Relaxed structures: Zn0.4375Cd0.5625Se/Zn0.125Mg0.875Se0.75Te0.25 on InP(001)

Each layer is strained to the substrate's lattice, and an alloy is one quasirandom cell.

Bulk Zn0.125Mg0.875Se0.75Te0.25, strained in its (001) plane (14 Mg, 12 Se, 4 Te and 2 Zn atoms), relaxed in r2SCAN+rVV10:
32
Lattice="8.3226 0 0 0 8.3226 0 0 0 12.4061" pbc="T T T"
Mg 0.001 0.017 0.793
Mg 0.005 4.143 0.783
Zn 4.159 0.028 0.966
Mg 4.151 4.161 1.038
Se 6.238 0.039 2.295
Se 2.09 0.073 2.354
Se 2.006 4.071 2.427
Se 6.316 4.155 2.371
Mg 1.979 6.247 3.793
Mg 6.352 6.286 3.768
Zn 2.058 2.051 3.877
Mg 6.24 2.073 3.851
Se 0.036 2.044 5.318
Se 4.108 2.033 5.318
Te 4.181 6.257 5.404
Se 8.313 6.277 5.376
Mg 8.234 4.153 6.789
Mg 0.004 0.006 6.898
Mg 4.273 4.008 6.938
Mg 4.159 0.114 7.055
Se 2.026 0.009 8.489
Se 6.297 0.025 8.49
Se 6.301 4.134 8.493
Te 2.043 4.154 8.503
Mg 6.358 2.075 10.04
Mg 6.346 6.246 9.999
Mg 1.965 1.964 10.116
Mg 1.972 6.359 10.116
Te 4.179 2.046 11.721
Se 8.301 2.07 11.683
Te 4.179 6.303 11.743
Se 8.294 6.252 11.691

A superlattice of the two layers (14 Cd, 20 Mg, 43 Se, 5 Te and 14 Zn atoms), relaxed in r2SCAN:
96
Lattice="8.3226 0 0 0 8.3226 0 0 0 36.3887" pbc="T T T"
Zn 0.034 0.041 0.596
Zn 0.034 4.124 0.596
Cd 4.113 0.131 0.652
Cd 4.104 4.032 0.711
Se 6.361 0.041 2.024
Se 6.377 4.13 2.064
Se 1.948 0.12 2.152
Se 1.921 4.038 2.199
Cd 2.025 6.261 3.647
Cd 6.307 6.267 3.62
Zn 1.993 2.054 3.664
Cd 6.316 2.065 3.705
Se 4.03 2.077 5.052
Se 4.171 6.238 5.177
Se 0.126 1.964 5.252
Se 8.318 6.365 5.337
Cd 4.105 0.038 6.748
Cd 0.035 4.138 6.735
Cd 4.096 4.115 6.744
Zn 0.035 0.03 6.778
Se 6.348 0.117 8.183
Se 6.241 4.05 8.284
Se 1.954 8.318 8.321
Se 2.05 4.166 8.422
Zn 2.012 2.057 9.712
Zn 6.316 2.056 9.69
Zn 2.004 6.266 9.731
Cd 6.321 6.272 9.709
Se 4.167 2.045 10.925
Se 4.05 6.261 11.054
Se 8.321 2.076 11.182
Se 0.116 6.243 11.313
Zn 0.031 0.037 12.622
Cd 4.119 0.039 12.618
Zn 0.033 4.121 12.628
Cd 4.12 4.109 12.557
Se 6.325 4.171 14.016
Se 6.343 8.308 14.022
Se 1.971 0.108 14.142
Se 1.995 4.03 14.136
Zn 2.054 2.061 15.625
Cd 6.234 2.075 15.618
Cd 2.063 6.232 15.611
Cd 6.262 6.244 15.661
Se 4.038 2.021 17.109
Se 0.098 2.089 17.096
Se 0.021 6.226 17.277
Se 4.141 6.291 17.253
Zn 4.122 0.036 18.614
Mg 0.046 0.061 18.618
Mg 4.127 4.112 18.632
Mg 0.038 4.092 18.661
Se 6.192 0.057 19.975
Se 2.14 0.084 20.118
Se 6.241 4.109 20.077
Se 2.088 4.067 20.191
Mg 6.323 6.277 21.432
Mg 2.015 6.252 21.533
Mg 6.215 2.045 21.59
Zn 2.108 2.057 21.639
Se 0.038 2.044 23.03
Se 4.127 2.043 23.099
Te 4.206 6.274 23.142
Se 8.296 6.281 23.058
Mg 8.241 4.158 24.502
Mg 0.008 0.008 24.617
Mg 4.272 4.04 24.685
Mg 4.155 0.114 24.802
Se 2.023 0.015 26.223
Se 6.302 0.021 26.213
Se 6.311 4.146 26.216
Te 2.039 4.16 26.241
Mg 6.353 2.078 27.744
Mg 6.327 6.252 27.732
Mg 1.987 1.967 27.862
Mg 1.989 6.371 27.856
Se 8.296 2.066 29.385
Se 8.29 6.266 29.397
Te 4.2 2.043 29.48
Te 4.183 6.3 29.503
Mg 8.309 0.025 30.912
Mg 0.009 4.147 30.867
Zn 4.187 0.024 31.151
Mg 4.157 4.159 31.218
Se 6.278 0.016 32.486
Se 2.06 0.076 32.474
Se 1.967 4.089 32.535
Se 6.359 4.157 32.506
Mg 1.916 6.258 33.91
Zn 2.004 2.062 33.983
Mg 6.302 2.084 34.006
Mg 6.433 6.251 33.963
Se 4.087 2.1 35.297
Te 4.153 6.225 35.427
Se 0.065 2.075 35.543
Se 0.041 6.25 35.655
